Cs3PSeS2 (Cc)

Cs3PSeS2 was built from Cs3PS3 (R3m; itself a constructed crystal) by replacing 33.3% of the S by Se in an ordered pattern, then rearranging the Se and S atoms into a pattern of space group Cc.

How was it computed?
r2SCAN: meta-GGA DFT (VASP), gave the structure
DD-RSH-CAM: dielectric-dependent hybrid DFT (VASP), at the r2SCAN geometry
PBEsol: plane-wave DFT (VASP), relaxed for itself

Computing times, on virtual CPUs of a shared Intel Xeon server
Method | k-points | One run
r2SCAN (VASP) | 3×3×3 | not given
r2SCAN (GPAW) | 3×3×3 | 7.6 min on 8 CPUs
PBEsol (VASP) | 3×3×3 | not given
SCAN (GPAW) | 3×3×3 | 7.7 min on 2 CPUs
DD-RSH-CAM (VASP) | 2×2×2 | not given
One run is the wall time to compute the 14-atom cell from scratch, at fixed geometry with those k-points, plus any analysis of its bands, orbitals and charges, which differs between methods. One run of DD-RSH-CAM (VASP) leaves out the run for its permittivity.

The formation energy's elemental references include orthorhombic P and the S8 molecule. DD-RSH-CAM is a range-separated dielectric-dependent hybrid on PBE, with full exact exchange at short range and a share 1/ε∞ at long range. Its range is here the published mean, and isn't fitted. By the cell's electronic permittivity in PBEsol, 1/ε∞ is 24.1%.

Where are the atoms?
{"space_group": "Cc (No. 9)", "abc_angstrom": [11.323, 11.083, 8.003], "angles": [90, 92.85, 90], "sites": [["P", "4a", 0.4394, 0.2561, 0.312], ["Se", "4a", 0.4468, 0.0873, 0.1455], ["S", "4a", 0.4433, 0.4038, 0.1462], ["S", "4a", 0.0996, 0.2414, 0.9567], ["Cs", "4a", 0.1748, 0.0551, 0.3628], ["Cs", "4a", 0.1926, 0.4633, 0.3832], ["Cs", "4a", 0.3819, 0.243, 0.7652]]}

What is known of its stability?
At 0 K, the machine-learned potential PET-MAD-S 1.6 finds no imaginary vibration at the zone centre.

What does the calculation predict?
Method | Band gap (eV) | Formation energy (eV/atom) | Volume per atom (Å³) | Harmonic-mean electron mass (m_e)
r2SCAN | 2.57 | −1.101 | 35.82 | 0.691
DD-RSH-CAM | 4.00 | n/a | n/a | n/a
PBEsol | 2.16 | −0.946 | 34.11 | 0.618

In r2SCAN the gap is indirect; the valence edge is mainly S p and Se p. The hybrid HSE06 in the program VASP has no result, as it relaxes the crystal to another structure.